Relaxed structures: P63/mmc Lu(10-11) on P6222 NbSi2(10-10)

6 cells of Lu(10-11) on 4 of NbSi2(10-10), with [1-10-1] along [1-21-3]; the film is strained by +0.0% and −4.0% in the plane and +1.6% along its normal. The learned potential PET-MAD placed the film on the substrate, for up to three pairs of terminations. DFT then relaxed up to 6 Å on each side of the interface, with the rest of the substrate held and the rest of the film rigid, and the same atoms of each slab alone.

The interface (Lu60Nb36Si72), relaxed in r2SCAN+rVV10:
168
Lattice="4.7846 6.5756 0 -14.3537 6.5756 0 0 0 38.4" pbc="T T F"
Nb -0.003 2.188 7.286
Nb -9.573 8.763 7.286
Nb -4.788 8.763 7.286
Nb -0.004 8.763 7.286
Si -5.918 4.39 7.69
Si -1.134 4.39 7.69
Si -13.223 6.562 7.68
Si -8.439 6.562 7.68
Si -3.654 6.562 7.68
Si 1.13 6.562 7.68
Si -10.703 10.966 7.69
Si -5.918 10.966 7.69
Si -2.395 2.19 8.321
Si -11.964 8.765 8.321
Si -7.18 8.765 8.321
Si -2.395 8.765 8.321
Nb -8.388 4.37 9.108
Nb -3.604 4.37 9.108
Nb 1.181 4.37 9.108
Nb -10.749 6.592 9.111
Nb -5.964 6.592 9.111
Nb -1.18 6.592 9.111
Nb 3.605 6.592 9.111
Nb -8.388 10.946 9.108
Si -4.781 2.193 9.906
Si 0.003 2.193 9.906
Si -9.566 8.768 9.906
Si -4.781 8.768 9.906
Si -5.942 4.379 10.481
Si -1.157 4.379 10.481
Si -13.197 6.578 10.482
Si -8.412 6.578 10.482
Si -3.627 6.578 10.482
Si 1.157 6.578 10.482
Si -10.726 10.955 10.481
Si -5.942 10.955 10.481
Nb -2.394 2.191 11.19
Nb -11.963 8.766 11.19
Nb -7.178 8.767 11.19
Nb -2.394 8.767 11.19
Si -8.435 4.39 11.808
Si -3.65 4.39 11.808
Si 1.134 4.39 11.808
Si -10.702 6.57 11.812
Si -5.918 6.57 11.812
Si -1.133 6.57 11.812
Si 3.652 6.57 11.812
Si -8.435 10.966 11.808
Si -4.785 2.192 12.474
Si 0 2.192 12.474
Si -9.569 8.767 12.474
Si -4.785 8.767 12.474
Nb -5.981 4.384 13.23
Nb -1.196 4.384 13.23
Nb -13.158 6.576 13.23
Nb -8.373 6.576 13.23
Nb -3.588 6.576 13.23
Nb 1.196 6.576 13.23
Nb -10.765 10.959 13.23
Nb -5.981 10.959 13.23
Si -2.401 2.194 13.965
Si -11.964 8.769 13.95
Si -7.162 8.758 13.989
Si -2.399 8.773 14.008
Si 1.247 4.384 14.643
Si -10.819 6.575 14.621
Si -8.324 10.941 14.61
Si -8.322 4.398 14.682
Si -3.534 4.396 14.663
Si -6.019 6.582 14.689
Si -1.253 6.576 14.658
Si 3.532 6.567 14.658
Nb -0.01 2.203 15.245
Nb -9.574 8.755 15.265
Nb 0.007 8.76 15.318
Nb -4.778 8.775 15.363
Si -13.097 6.594 15.886
Si -6.053 10.954 15.926
Si -6.037 4.396 15.976
Si -1.254 4.371 15.976
Si -8.29 6.596 16.009
Si -3.523 6.606 16.033
Si 1.268 6.56 15.969
Si -10.858 10.937 15.956
Si -11.979 8.772 16.541
Si -2.412 2.14 16.559
Si -7.175 8.807 16.67
Si -2.365 8.775 16.669
Nb -3.55 4.354 17.346
Nb -10.778 6.574 17.297
Nb -8.486 11.017 17.264
Nb -8.381 4.385 17.413
Nb 1.183 4.363 17.381
Nb 3.673 6.521 17.413
Nb -1.128 6.574 17.366
Nb -5.971 6.65 17.493
Si -0.255 2.305 17.873
Si -9.519 8.739 17.918
Si -4.654 2.138 18.298
Si -12.974 7.198 18.442
Si -4.831 8.883 18.442
Si -5.961 4.324 18.48
Si -6.311 10.927 18.498
Si 1.371 6.525 18.625
Si -10.73 10.61 18.731
Si -1.385 4.338 18.848
Si -8.547 6.573 18.764
Si -3.311 6.583 18.768
Lu -7.446 8.853 19.916
Lu -2.255 8.944 19.853
Lu -2.35 1.94 20.008
Lu 0.676 2.633 20.434
Lu -10.709 7.963 20.399
Lu -8.376 12.013 20.407
Lu -4.063 4.529 20.512
Lu -0.525 6.357 20.569
Lu -6.957 5.567 20.692
Lu -9.829 4.578 20.79
Lu 2.582 5.224 20.879
Lu -4.65 7.723 21.047
Lu -1.462 3.688 22.859
Lu -9.61 10.229 22.974
Lu -0.685 0.474 23.072
Lu -4.695 2.544 23.127
Lu -8.734 6.878 23.091
Lu -3.128 10.045 23.146
Lu -2.388 6.785 23.225
Lu -11.871 5.996 23.408
Lu -6.419 9.255 23.376
Lu 1.711 2.721 23.483
Lu -5.526 5.879 23.597
Lu 0.866 5.936 23.61
Lu -2.56 1.528 25.713
Lu -9.736 4.816 25.713
Lu -3.357 4.816 25.713
Lu 3.022 4.816 25.713
Lu -10.534 8.104 25.713
Lu -4.154 8.104 25.713
Lu -6.548 3.907 26.117
Lu -0.168 3.907 26.117
Lu -13.724 7.195 26.117
Lu -7.345 7.195 26.117
Lu -0.965 7.195 26.117
Lu -8.142 10.483 26.117
Lu -4.316 2.793 28.357
Lu -11.493 6.081 28.357
Lu -5.114 6.081 28.357
Lu 1.266 6.081 28.357
Lu -12.29 9.369 28.357
Lu -5.911 9.369 28.357
Lu -1.121 1.883 28.78
Lu -8.298 5.17 28.78
Lu -1.919 5.17 28.78
Lu -9.096 8.458 28.78
Lu -2.716 8.458 28.78
Lu -9.893 11.746 28.78
Lu -6.095 4.068 30.906
Lu 0.285 4.068 30.906
Lu -13.271 7.356 30.906
Lu -6.892 7.356 30.906
Lu -0.513 7.356 30.906
Lu -7.689 10.644 30.906
Lu -2.892 3.106 31.307
Lu -10.069 6.394 31.307
Lu -3.689 6.394 31.307
Lu 2.69 6.394 31.307
Lu -10.866 9.682 31.307
Lu -4.487 9.682 31.307

The strained slab of P63/mmc Lu(10-11) alone (Lu60), relaxed in r2SCAN+rVV10:
60
Lattice="4.7846 6.5756 0 -14.3537 6.5756 0 0 0 24" pbc="T T F"
Lu 0.417 2.389 6.547
Lu -6.76 5.676 6.546
Lu -0.381 5.676 6.547
Lu -7.558 8.964 6.548
Lu -1.178 8.964 6.547
Lu -8.355 12.252 6.546
Lu -2.826 1.439 6.947
Lu -10.003 4.727 6.947
Lu -3.623 4.727 6.947
Lu 2.756 4.727 6.947
Lu -10.8 8.015 6.946
Lu -4.421 8.015 6.946
Lu -0.641 0.325 9.095
Lu -7.818 3.612 9.094
Lu -1.438 3.612 9.095
Lu -8.616 6.9 9.094
Lu -2.236 6.9 9.094
Lu -9.413 10.188 9.094
Lu -4.622 2.726 9.53
Lu 1.758 2.725 9.53
Lu -11.799 6.013 9.529
Lu -5.42 6.013 9.529
Lu 0.96 6.013 9.53
Lu -6.216 9.301 9.53
Lu -2.425 1.573 11.803
Lu -9.602 4.861 11.803
Lu -3.223 4.861 11.803
Lu 3.156 4.861 11.803
Lu -10.4 8.149 11.803
Lu -4.02 8.149 11.803
Lu -6.413 3.952 12.206
Lu -0.034 3.952 12.206
Lu -13.59 7.24 12.206
Lu -7.211 7.24 12.206
Lu -0.831 7.24 12.206
Lu -8.008 10.527 12.206
Lu -4.182 2.838 14.447
Lu -11.359 6.126 14.447
Lu -4.979 6.126 14.447
Lu 1.4 6.126 14.447
Lu -12.156 9.414 14.447
Lu -5.777 9.414 14.447
Lu -0.987 1.927 14.87
Lu -8.164 5.215 14.87
Lu -1.785 5.215 14.87
Lu -8.962 8.503 14.87
Lu -2.582 8.503 14.87
Lu -9.759 11.79 14.87
Lu -5.96 4.113 16.996
Lu 0.419 4.113 16.996
Lu -13.137 7.401 16.996
Lu -6.758 7.401 16.996
Lu -0.378 7.401 16.996
Lu -7.555 10.688 16.996
Lu -2.758 3.151 17.397
Lu -9.935 6.438 17.397
Lu -3.555 6.439 17.397
Lu 2.824 6.439 17.397
Lu -10.732 9.726 17.397
Lu -4.353 9.726 17.397

The interface (Lu60Nb36Si72), relaxed in r2SCAN+rVV10:
168
Lattice="4.7846 6.5756 0 -14.3537 6.5756 0 0 0 38.4" pbc="T T F"
Si -5.822 4.141 7.395
Si -1.038 4.141 7.395
Si -13.316 6.815 7.39
Si -8.531 6.815 7.39
Si -3.747 6.815 7.39
Si 1.038 6.815 7.39
Si -10.607 10.717 7.395
Si -5.822 10.717 7.395
Si -2.389 2.189 7.795
Si -11.958 8.764 7.795
Si -7.174 8.764 7.795
Si -2.389 8.764 7.795
Nb -8.328 4.4 8.511
Nb -3.543 4.4 8.511
Nb 1.241 4.4 8.511
Nb -10.805 6.554 8.513
Nb -6.021 6.554 8.513
Nb -1.236 6.554 8.513
Nb 3.549 6.554 8.513
Nb -8.328 10.975 8.511
Si -4.781 2.189 9.114
Si 0.004 2.189 9.114
Si -9.565 8.765 9.114
Si -4.781 8.765 9.114
Si -13.225 6.551 9.947
Si -8.44 6.551 9.947
Si -3.656 6.551 9.947
Si 1.129 6.552 9.947
Si -5.913 4.407 9.952
Si -1.128 4.407 9.952
Si -10.697 10.983 9.952
Si -5.913 10.983 9.952
Nb -2.391 2.191 10.571
Nb -11.96 8.767 10.571
Nb -7.176 8.767 10.571
Nb -2.391 8.767 10.571
Si -8.426 4.366 11.214
Si -3.642 4.366 11.214
Si 1.143 4.366 11.214
Si -10.712 6.593 11.217
Si -5.927 6.593 11.217
Si -1.143 6.593 11.217
Si 3.642 6.593 11.217
Si -8.426 10.941 11.214
Si -4.784 2.192 11.834
Si 0.001 2.192 11.834
Si -9.568 8.768 11.834
Si -4.784 8.768 11.834
Nb -5.981 4.384 12.617
Nb -1.196 4.384 12.617
Nb -13.158 6.576 12.617
Nb -8.373 6.576 12.617
Nb -3.588 6.576 12.617
Nb 1.196 6.576 12.617
Nb -10.765 10.959 12.617
Nb -5.981 10.959 12.617
Si -7.179 8.769 13.34
Si -2.384 8.764 13.343
Si -2.389 2.193 13.356
Si -11.962 8.762 13.373
Si -8.318 4.383 14.016
Si -6.04 6.567 14.039
Si 3.543 6.569 14.049
Si -8.318 10.956 14.024
Si -3.531 4.388 14.056
Si 1.264 4.385 14.061
Si -10.826 6.56 14.078
Si -1.248 6.576 14.053
Nb -4.774 2.196 14.687
Nb -0.001 2.2 14.692
Nb -9.582 8.764 14.684
Nb -4.786 8.767 14.667
Si -13.098 6.59 15.347
Si -8.332 6.577 15.335
Si 1.265 6.57 15.33
Si -6.042 4.376 15.353
Si -1.246 4.385 15.373
Si -3.538 6.58 15.352
Si -10.821 10.932 15.421
Si -6.038 10.954 15.411
Si -7.201 8.769 15.91
Si -2.397 8.756 15.918
Si -2.368 2.202 15.971
Si -11.964 8.761 16.007
Nb -8.37 4.343 16.643
Nb -6.024 6.606 16.727
Nb 3.644 6.584 16.732
Nb -8.385 10.935 16.665
Nb -3.543 4.395 16.83
Nb 1.202 4.354 16.834
Nb -1.21 6.612 16.766
Nb -10.872 6.553 16.909
Si -4.839 2.246 17.603
Si -4.727 8.743 17.608
Si -9.611 8.768 17.595
Si -0.113 2.213 17.732
Si 1.426 6.721 17.892
Si -8.313 6.571 18.029
Si -6.165 4.449 18.072
Si -3.687 6.617 18.136
Si -1.13 4.497 18.157
Si -13.324 6.547 18.243
Nb -2.339 8.734 18.619
Nb -7.111 8.844 18.566
Nb -2.545 2.433 18.681
Nb -12.036 8.792 18.716
Si -6.932 11.398 18.828
Si 2.072 4.849 19.366
Lu -9.133 4.333 19.658
Lu -9.655 10.72 19.661
Lu -0.052 6.783 20.095
Lu 3.609 7.1 20.113
Lu -2.682 5.142 20.326
Lu -6.517 6.342 20.306
Lu -9.579 7.54 20.279
Lu -5.179 3.33 20.5
Lu 0.096 3.33 20.576
Lu -3.978 8.031 20.691
Lu -12.496 6.585 20.937
Lu -6.989 9.743 21.162
Lu 2.027 5.447 22.58
Lu -3.178 2.209 22.697
Lu -11.379 8.83 22.864
Lu -7.507 4.362 23.017
Lu -10.504 5.429 23.029
Lu -4.342 5.41 23.028
Lu -1.673 7.779 23.136
Lu -5.035 8.593 23.343
Lu -9.023 11.143 23.317
Lu -0.203 1.231 23.392
Lu -1.071 4.592 23.392
Lu -8.239 7.727 23.354
Lu -5.229 3.392 25.57
Lu 1.151 3.392 25.57
Lu -12.405 6.68 25.57
Lu -6.026 6.68 25.57
Lu 0.353 6.68 25.57
Lu -6.823 9.968 25.57
Lu -2.04 2.483 25.974
Lu -9.216 5.771 25.974
Lu -2.837 5.771 25.974
Lu 3.542 5.771 25.974
Lu -10.014 9.059 25.974
Lu -3.634 9.059 25.974
Lu 0.192 1.37 28.214
Lu -6.985 4.657 28.214
Lu -0.606 4.658 28.214
Lu -7.783 7.945 28.214
Lu -1.403 7.945 28.214
Lu -8.58 11.233 28.214
Lu -3.79 3.746 28.637
Lu 2.589 3.746 28.637
Lu -10.967 7.034 28.637
Lu -4.588 7.034 28.637
Lu 1.792 7.034 28.637
Lu -5.385 10.322 28.637
Lu -1.587 2.644 30.763
Lu -8.764 5.932 30.763
Lu -2.384 5.932 30.763
Lu 3.995 5.932 30.763
Lu -9.561 9.22 30.763
Lu -3.182 9.22 30.763
Lu -5.561 4.97 31.164
Lu 0.819 4.97 31.164
Lu -12.738 8.258 31.164
Lu -6.358 8.258 31.164
Lu 0.021 8.258 31.164
Lu -7.156 11.546 31.164

The interface (Lu60Nb36Si72), relaxed in r2SCAN+rVV10:
168
Lattice="4.7846 6.5756 0 -14.3537 6.5756 0 0 0 38.4" pbc="T T F"
Si -2.387 2.194 7.18
Si -11.956 8.77 7.18
Si -7.171 8.77 7.18
Si -2.387 8.77 7.18
Nb -8.309 4.39 7.857
Nb -3.525 4.39 7.857
Nb 1.26 4.39 7.857
Nb -10.829 6.571 7.855
Nb -6.044 6.571 7.855
Nb -1.26 6.571 7.855
Nb 3.525 6.571 7.855
Nb -8.309 10.966 7.857
Si -4.783 2.194 8.526
Si 0.001 2.194 8.526
Si -9.568 8.77 8.526
Si -4.783 8.77 8.526
Si -5.92 4.344 9.102
Si -1.136 4.344 9.102
Si -13.222 6.616 9.099
Si -8.438 6.616 9.099
Si -3.653 6.616 9.099
Si 1.131 6.616 9.099
Si -10.705 10.92 9.102
Si -5.92 10.92 9.102
Nb -2.395 2.193 9.909
Nb -11.964 8.768 9.909
Nb -7.179 8.768 9.909
Nb -2.395 8.768 9.909
Si -8.43 4.407 10.49
Si -3.645 4.407 10.49
Si 1.14 4.407 10.49
Si -10.707 6.554 10.491
Si -5.922 6.554 10.491
Si -1.138 6.554 10.491
Si 3.647 6.554 10.491
Si -8.43 10.983 10.49
Si -0.003 2.191 11.142
Si -9.572 8.766 11.142
Si -4.787 8.766 11.142
Si -0.003 8.766 11.142
Nb -5.98 4.386 11.932
Nb -1.195 4.386 11.932
Nb -13.158 6.576 11.932
Nb -8.374 6.576 11.932
Nb -3.589 6.576 11.932
Nb 1.196 6.576 11.932
Nb -10.764 10.962 11.932
Nb -5.98 10.962 11.932
Si -2.392 2.192 12.669
Si -11.961 8.767 12.669
Si -7.177 8.767 12.669
Si -2.392 8.767 12.669
Si -8.316 4.384 13.327
Si -3.532 4.384 13.327
Si 1.253 4.384 13.327
Si -10.822 6.576 13.327
Si -6.037 6.576 13.327
Si -1.253 6.576 13.327
Si 3.532 6.576 13.327
Si -8.316 10.959 13.327
Nb -4.782 2.192 14.019
Nb -0.002 2.192 14.012
Nb -9.574 8.769 13.991
Nb -4.784 8.767 13.989
Si -6.027 4.376 14.638
Si -13.115 6.568 14.645
Si -8.323 6.579 14.623
Si -3.532 6.567 14.646
Si -6.025 10.968 14.648
Si -1.251 4.381 14.662
Si 1.243 6.578 14.656
Si -10.814 10.965 14.656
Si -11.961 8.765 15.307
Si -7.173 8.777 15.272
Si -2.391 8.752 15.298
Si -2.403 2.186 15.354
Nb -8.364 4.387 16.023
Nb -5.979 6.581 16.007
Nb -3.584 4.386 16.082
Nb 1.193 4.406 16.082
Nb -10.781 6.546 16.128
Nb -1.214 6.548 16.098
Nb 3.54 6.571 16.076
Nb -8.332 10.974 16.086
Si -9.535 8.794 16.823
Si -4.808 8.793 16.826
Si 0.018 2.185 16.923
Si 0.005 8.761 16.925
Si -13.306 6.633 17.421
Si -8.361 6.624 17.365
Si -5.942 4.355 17.465
Si -3.747 6.627 17.476
Si -10.68 10.896 17.483
Si -1.07 4.313 17.621
Si -5.918 10.887 17.559
Si 1.12 6.552 17.674
Nb -7.204 8.765 18.015
Nb -2.465 8.802 18.035
Nb -11.823 8.646 18.064
Nb -2.365 2.146 18.156
Si -8.261 4.603 18.629
Si -5.911 6.572 18.628
Si 1.232 4.229 18.667
Si -3.763 4.376 18.745
Si -1.672 6.386 18.709
Si 3.693 6.362 18.725
Si -10.399 6.376 18.807
Si -9.502 8.89 19.456
Lu -8.162 11.485 19.578
Lu -0.266 8.248 19.994
Lu 0.335 1.781 20.124
Lu -7.912 6.912 20.427
Lu -6.207 4.404 20.488
Lu -3.837 6.943 20.512
Lu -5.158 10.352 20.582
Lu -0.416 4.987 20.687
Lu -11.329 10.507 20.745
Lu 2.318 7.028 21.008
Lu -3.062 3.652 21.268
Lu -11.076 7.176 21.256
Lu -8.991 9.201 22.832
Lu -2.755 9.175 22.981
Lu -9.652 12.517 23.088
Lu -0.997 2.595 23.273
Lu -8.311 5.832 23.303
Lu -1.938 5.911 23.353
Lu -5.853 8.194 23.379
Lu 0.426 8.273 23.512
Lu -5.097 5.004 23.572
Lu 1.322 5.046 23.578
Lu -6.61 11.502 23.611
Lu -12.252 8.432 23.713
Lu -2.898 3.876 25.803
Lu -10.075 7.164 25.803
Lu -3.695 7.164 25.803
Lu 2.684 7.164 25.803
Lu -10.872 10.452 25.803
Lu -4.493 10.452 25.803
Lu -6.088 2.967 26.207
Lu 0.291 2.967 26.207
Lu -13.265 6.255 26.207
Lu -6.886 6.255 26.207
Lu -0.506 6.255 26.207
Lu -7.683 9.543 26.207
Lu -3.857 1.853 28.448
Lu -11.034 5.141 28.448
Lu -4.654 5.141 28.448
Lu 1.725 5.141 28.448
Lu -11.831 8.429 28.448
Lu -5.452 8.429 28.448
Lu -0.662 0.943 28.871
Lu -7.839 4.23 28.871
Lu -1.46 4.23 28.871
Lu -8.636 7.518 28.871
Lu -2.257 7.518 28.871
Lu -9.434 10.806 28.871
Lu -5.635 3.128 30.996
Lu 0.744 3.128 30.996
Lu -12.812 6.416 30.996
Lu -6.433 6.416 30.996
Lu -0.053 6.416 30.996
Lu -7.23 9.704 30.996
Lu -2.433 2.166 31.397
Lu -9.61 5.454 31.397
Lu -3.23 5.454 31.397
Lu 3.149 5.454 31.397
Lu -10.407 8.742 31.397
Lu -4.028 8.742 31.397
